Relaxed structures from a DFT study of the Ru vacancy on Al-terminated CsCl-type RuAl(100)

They can include metastable forms and reference structures, such as a clean host or a free molecule. Learned potentials proposed many of the starting structures, and made any amorphous part.

A slab (Al64Ru47), relaxed in r2SCAN with the first 48 atoms held:
111
Lattice="11.9321 0 0 0 11.9321 0 0 0 24" pbc="T T F"
Al 1.491 1.491 6.5
Al 4.474 1.491 6.5
Al 7.458 1.491 6.5
Al 10.441 1.491 6.5
Al 1.491 4.474 6.5
Al 4.474 4.474 6.5
Al 7.458 4.474 6.5
Al 10.441 4.474 6.5
Al 1.491 7.458 6.5
Al 4.474 7.458 6.5
Al 7.458 7.458 6.5
Al 10.441 7.458 6.5
Al 1.491 10.441 6.5
Al 4.474 10.441 6.5
Al 7.458 10.441 6.5
Al 10.441 10.441 6.5
Ru 0 0 7.992
Ru 2.983 0 7.992
Ru 5.966 0 7.992
Ru 8.949 0 7.992
Ru 0 2.983 7.992
Ru 2.983 2.983 7.992
Ru 5.966 2.983 7.992
Ru 8.949 2.983 7.992
Ru 0 5.966 7.992
Ru 2.983 5.966 7.992
Ru 5.966 5.966 7.992
Ru 8.949 5.966 7.992
Ru 0 8.949 7.992
Ru 2.983 8.949 7.992
Ru 5.966 8.949 7.992
Ru 8.949 8.949 7.992
Al 1.491 1.491 9.483
Al 4.474 1.491 9.483
Al 7.458 1.491 9.483
Al 10.441 1.491 9.483
Al 1.491 4.474 9.483
Al 4.474 4.474 9.483
Al 7.458 4.474 9.483
Al 10.441 4.474 9.483
Al 1.491 7.458 9.483
Al 4.474 7.458 9.483
Al 7.458 7.458 9.483
Al 10.441 7.458 9.483
Al 1.491 10.441 9.483
Al 4.474 10.441 9.483
Al 7.458 10.441 9.483
Al 10.441 10.441 9.483
Ru 0 0 10.956
Ru 2.973 0 10.992
Ru 5.966 0 10.976
Ru 8.959 0 10.992
Ru 0 2.973 10.992
Ru 2.988 2.988 10.962
Ru 5.966 2.987 10.968
Ru 8.944 2.988 10.962
Ru 0 5.966 10.976
Ru 2.987 5.966 10.968
Ru 5.966 5.966 10.977
Ru 8.945 5.966 10.968
Ru 2.988 8.944 10.962
Ru 5.966 8.945 10.968
Ru 8.944 8.944 10.962
Ru 0 8.959 10.992
Al 1.496 1.496 12.421
Al 4.476 1.504 12.432
Al 7.456 1.504 12.432
Al 10.436 1.496 12.421
Al 1.504 4.476 12.432
Al 4.472 4.472 12.446
Al 7.46 4.472 12.446
Al 10.428 4.476 12.432
Al 1.504 7.456 12.432
Al 4.472 7.46 12.446
Al 7.46 7.46 12.446
Al 10.428 7.456 12.432
Al 1.496 10.436 12.421
Al 4.476 10.428 12.432
Al 7.456 10.428 12.432
Al 10.436 10.436 12.421
Ru 2.96 0 14.003
Ru 5.966 0 14.006
Ru 8.972 0 14.003
Ru 0 2.96 14.003
Ru 2.963 2.963 14.006
Ru 5.966 2.978 13.999
Ru 8.969 2.963 14.006
Ru 0 5.966 14.006
Ru 2.978 5.966 13.999
Ru 5.966 5.966 14.025
Ru 8.954 5.966 13.999
Ru 0 8.972 14.003
Ru 2.963 8.969 14.006
Ru 5.966 8.954 13.999
Ru 8.969 8.969 14.006
Al 1.408 1.408 15.177
Al 10.524 1.408 15.178
Al 4.47 1.495 15.238
Al 7.462 1.495 15.238
Al 1.495 4.47 15.238
Al 4.46 4.46 15.232
Al 7.472 4.46 15.232
Al 10.437 4.47 15.238
Al 1.495 7.462 15.238
Al 4.46 7.472 15.231
Al 7.472 7.472 15.232
Al 10.437 7.462 15.238
Al 4.47 10.437 15.238
Al 7.462 10.437 15.238
Al 1.408 10.524 15.178
Al 10.524 10.524 15.178
